Relaxed structures: Im-3m Mo(111) on Fd-3m LiGa(111)

1 cell of Mo(111) on 1 of LiGa(111), with [01-1] along [10-1]; the film is strained by −2.5% and −2.5% in the plane and +2.2% along its normal. The learned potential PET-MAD placed the film on the substrate, for up to three pairs of terminations. DFT then relaxed up to 6 Å on each side of the interface, with the rest of the substrate held and the rest of the film rigid, and the same atoms of each slab alone.

The interface (8 Ga, 8 Li and 13 Mo atoms), relaxed in r2SCAN+rVV10:
29
Lattice="4.341 0 0 -2.1705 3.7594 0 0 0 38.4" pbc="T T F"
Li 4.338 0.001 6.634
Ga 2.169 1.25 7.677
Ga 0 2.504 8.39
Li 2.168 3.758 9.368
Li 2.166 1.25 10.321
Ga -0.001 2.504 11.199
Ga 0 0 12.086
Li 2.171 1.253 12.972
Li 0 2.506 13.858
Ga 0 0 14.744
Ga 2.183 1.247 15.64
Li -0.005 2.511 16.556
Li 4.329 0.011 17.377
Ga 2.153 1.268 18.299
Ga -0.007 2.516 19.256
Li -0.002 0.007 20.048
Mo 2.171 1.259 21.003
Mo 0.017 2.503 21.877
Mo 0.006 0.003 22.842
Mo 2.193 1.246 23.701
Mo 0.023 2.499 24.683
Mo -2.148 3.753 25.585
Mo 2.204 1.24 26.521
Mo 0.035 2.493 27.488
Mo -2.135 3.747 28.395
Mo 2.208 1.241 29.321
Mo 0.038 2.495 30.317
Mo -2.133 3.75 31.112
Mo 2.211 1.244 31.844

The slab of Fd-3m LiGa(111) alone (8 Ga and 8 Li atoms), relaxed in r2SCAN+rVV10:
16
Lattice="4.341 0 0 -2.1705 3.7594 0 0 0 26.88" pbc="T T F"
Li 4.338 0.001 6.656
Ga 2.169 1.25 7.698
Ga 0 2.504 8.412
Li 2.168 3.758 9.389
Li 2.166 1.25 10.342
Ga -0.001 2.504 11.221
Ga 0 0 12.108
Li 2.171 1.253 12.994
Li 0 2.506 13.88
Ga 0 0 14.766
Ga 2.199 1.237 15.665
Li 0.009 2.503 16.556
Li 4.328 0.009 17.55
Ga 2.133 1.277 18.529
Ga 0.009 2.503 19.252
Li 0.001 0.002 20.367

The strained slab of Im-3m Mo(111) alone (13 Mo atoms), relaxed in r2SCAN+rVV10:
13
Lattice="4.341 0 0 -2.1705 3.7594 0 0 0 24" pbc="T T F"
Mo 2.146 1.28 6.669
Mo -0.018 2.529 7.42
Mo 4.308 0.031 8.188
Mo 2.155 1.275 9.194
Mo -0.015 2.527 10.1
Mo 4.325 0.021 11.062
Mo 2.164 1.269 11.993
Mo -0.005 2.522 12.96
Mo -0.005 0.017 13.867
Mo 2.168 1.27 14.794
Mo -0.002 2.524 15.79
Mo -0.002 0.019 16.585
Mo 2.171 1.272 17.317
